Relaxed surfaces of In2Cd3Pd2 (Ibam)

Miller indices refer to the conventional cell with roughly a = 7.2 Å, b = 13.2 Å, c = 5.9 Å. A slab's termination, or an adsorbate's site, needn't be the most stable one. Unless it was free, the lattice is the bulk crystal's, which may come from another functional.

A (110) slab with H added as an adsorbate (12 Cd, 1 H, 8 In and 8 Pd atoms), relaxed in RPBE with the first 20 atoms held:
29
Lattice="6.0337 0 0 3.0168 7.7334 0 0 0 26.1953" pbc="T T F"
In 6.034 0.265 5.872
Pd 3.017 0.577 6.409
In 6.034 5.566 6.68
Cd 1.555 2.937 7.206
Cd 4.478 2.937 7.206
Pd 3.017 5.482 7.506
Cd 4.517 7.679 8.718
Cd 7.55 7.679 8.718
Pd 6.034 2.297 9.609
Cd 4.517 4.89 9.995
Cd 7.55 4.89 9.995
In 3.017 2.125 10.361
Pd 6.034 7.067 11.217
In 6.034 0.07 11.462
In 6.034 3.267 12.233
Pd 3.017 4.003 12.478
In 3.017 1.212 13.334
Cd 4.534 6.18 13.7
Cd 7.534 6.18 13.7
Pd 6.034 1.04 14.087
Cd 1.493 3.384 14.985
Cd 4.538 3.384 14.983
Pd 6.033 5.587 16.264
Cd 1.544 0.379 16.462
Cd 4.486 0.378 16.464
In 3.016 5.435 17.082
Pd 3.016 2.685 17.261
In 6.032 3.02 17.925
H 6.03 5.191 17.893

A (110) slab with H added as an adsorbate (12 Cd, 1 H, 8 In and 8 Pd atoms), relaxed in RPBE with the first 20 atoms held:
29
Lattice="6.0337 0 0 3.0168 7.7334 0 0 0 26.1953" pbc="T T F"
In 6.034 0.265 5.872
Pd 3.017 0.577 6.409
In 6.034 5.566 6.68
Cd 1.555 2.937 7.206
Cd 4.478 2.937 7.206
Pd 3.017 5.482 7.506
Cd 4.517 7.679 8.718
Cd 7.55 7.679 8.718
Pd 6.034 2.297 9.609
Cd 4.517 4.89 9.995
Cd 7.55 4.89 9.995
In 3.017 2.125 10.361
Pd 6.034 7.067 11.217
In 6.034 0.07 11.462
In 6.034 3.267 12.233
Pd 3.017 4.003 12.478
In 3.017 1.212 13.334
Cd 4.534 6.18 13.7
Cd 7.534 6.18 13.7
Pd 6.034 1.04 14.087
Cd 1.499 3.382 14.989
Cd 4.541 3.369 15.002
Pd 6.02 5.594 16.182
Cd 4.468 0.353 16.447
Cd 1.53 0.401 16.486
In 3.092 5.467 16.95
Pd 3.032 2.675 17.337
In 6.278 3.289 17.96
H 4.356 2.544 18.401

A (110) slab (12 Cd, 8 In and 8 Pd atoms), relaxed in RPBE with the first 20 atoms held:
28
Lattice="6.0337 0 0 3.0168 7.7334 0 0 0 26.1953" pbc="T T F"
In 6.034 0.265 5.872
Pd 3.017 0.577 6.409
In 6.034 5.566 6.68
Cd 1.555 2.937 7.206
Cd 4.478 2.937 7.206
Pd 3.017 5.482 7.506
Cd 4.517 7.679 8.718
Cd 7.55 7.679 8.718
Pd 6.034 2.297 9.609
Cd 4.517 4.89 9.995
Cd 7.55 4.89 9.995
In 3.017 2.125 10.361
Pd 6.034 7.067 11.217
In 6.034 0.07 11.462
In 6.034 3.267 12.233
Pd 3.017 4.003 12.478
In 3.017 1.212 13.334
Cd 4.534 6.18 13.7
Cd 7.534 6.18 13.7
Pd 6.034 1.04 14.087
Cd 1.503 3.381 14.977
Cd 4.541 3.377 14.988
Pd 6.022 5.596 16.186
Cd 1.549 0.413 16.504
Cd 4.472 0.413 16.481
In 3.001 5.506 16.978
Pd 3.013 2.766 17.298
In 6.043 3.113 17.844

A (110) slab with CO added as an adsorbate (1 C, 12 Cd, 8 In, 1 O and 8 Pd atoms), relaxed in RPBE with the first 20 atoms held:
30
Lattice="6.0337 0 0 3.0168 7.7334 0 0 0 26.1953" pbc="T T F"
In 6.034 0.265 5.872
Pd 3.017 0.577 6.409
In 6.034 5.566 6.68
Cd 1.555 2.937 7.206
Cd 4.478 2.937 7.206
Pd 3.017 5.482 7.506
Cd 4.517 7.679 8.718
Cd 7.55 7.679 8.718
Pd 6.034 2.297 9.609
Cd 4.517 4.89 9.995
Cd 7.55 4.89 9.995
In 3.017 2.125 10.361
Pd 6.034 7.067 11.217
In 6.034 0.07 11.462
In 6.034 3.267 12.233
Pd 3.017 4.003 12.478
In 3.017 1.212 13.334
Cd 4.534 6.18 13.7
Cd 7.534 6.18 13.7
Pd 6.034 1.04 14.087
Cd 1.524 3.372 15.037
Cd 4.512 3.369 15.038
Pd 6.038 5.66 16.17
Cd 1.574 0.486 16.481
Cd 4.481 0.485 16.493
In 3.026 5.588 16.907
Pd 3.014 2.841 17.593
In 6.033 3.299 17.861
C 3.018 2.726 19.538
O 3.027 2.598 20.687
